Relaxed crystal structures

SnO2 (Pbca), relaxed in r2SCAN:
{"group": "Pbca", "cell": {"a": 9.633, "b": 5.74, "c": 5.482}, "sites": [["Sn", "8c", 0.13, 0.1034, 0.8593], ["O", "8c", 0.0135, 0.1555, 0.1721], ["O", "8c", 0.2344, 0.1203, 0.5314]]}

SnO2 (Pbca), relaxed in r2SCAN:
{"group": "Pbca", "cell": {"a": 10.383, "b": 5.022, "c": 5.275}, "sites": [["Sn", "8c", 0.1298, 0.0051, 0.1689], ["O", "8c", 0.2027, 0.6619, -0.0029], ["O", "8c", 0.0504, 0.3293, 0.3445]]}

MgO2 (Pbca), relaxed in r2SCAN:
{"group": "Pbca", "cell": {"a": 9.684, "b": 4.833, "c": 4.869}, "sites": [["Mg", "8c", 0.1265, 0.0005, 0.2009], ["O", "8c", 0.1681, 0.5887, 0.1086], ["O", "8c", 0.0833, 0.4086, 0.2893]]}

CaO2 (Cmce), relaxed in r2SCAN:
{"group": "Cmce", "cell": {"a": 4.587, "b": 5.463, "c": 6.008}, "sites": [["Ca", "4a", 0, 0, 0], ["O", "8f", 0, 0.0799, 0.3995]]}

CdO2 (Pbca), relaxed in r2SCAN:
{"group": "Pbca", "cell": {"a": 10.65, "b": 5.31, "c": 5.339}, "sites": [["Cd", "8c", 0.1261, 0.0016, 0.2144], ["O", "8c", 0.1649, 0.5817, 0.128], ["O", "8c", 0.0867, 0.4197, 0.2925]]}

CdO2 (Cmce), relaxed in r2SCAN:
{"group": "Cmce", "cell": {"a": 4.875, "b": 5.324, "c": 5.635}, "sites": [["Cd", "4a", 0, 0, 0], ["O", "8f", 0, 0.0938, 0.4004]]}

HfO2 (Pbca), relaxed in r2SCAN:
{"group": "Pbca", "cell": {"a": 10.143, "b": 5.162, "c": 5.293}, "sites": [["Hf", "8c", 0.138, 0.041, 0.1575], ["O", "8c", 0.2239, 0.7471, 0.9123], ["O", "8c", 0.0328, 0.3284, 0.3358]]}

GeO2 (Pbca), relaxed in r2SCAN:
{"group": "Pbca", "cell": {"a": 8.788, "b": 5.295, "c": 4.982}, "sites": [["Ge", "8c", 0.129, 0.1089, 0.8698], ["O", "8c", 0.0108, 0.153, 0.1773], ["O", "8c", 0.2335, 0.1157, 0.5413]]}

GeO2 (Pbca), relaxed in HSEsol:
{"group": "Pbca", "cell": {"a": 8.72, "b": 5.251, "c": 4.943}, "sites": [["Ge", "8c", 0.1291, 0.1087, 0.8694], ["O", "8c", 0.0112, 0.1526, 0.1776], ["O", "8c", 0.2335, 0.1157, 0.5407]]}
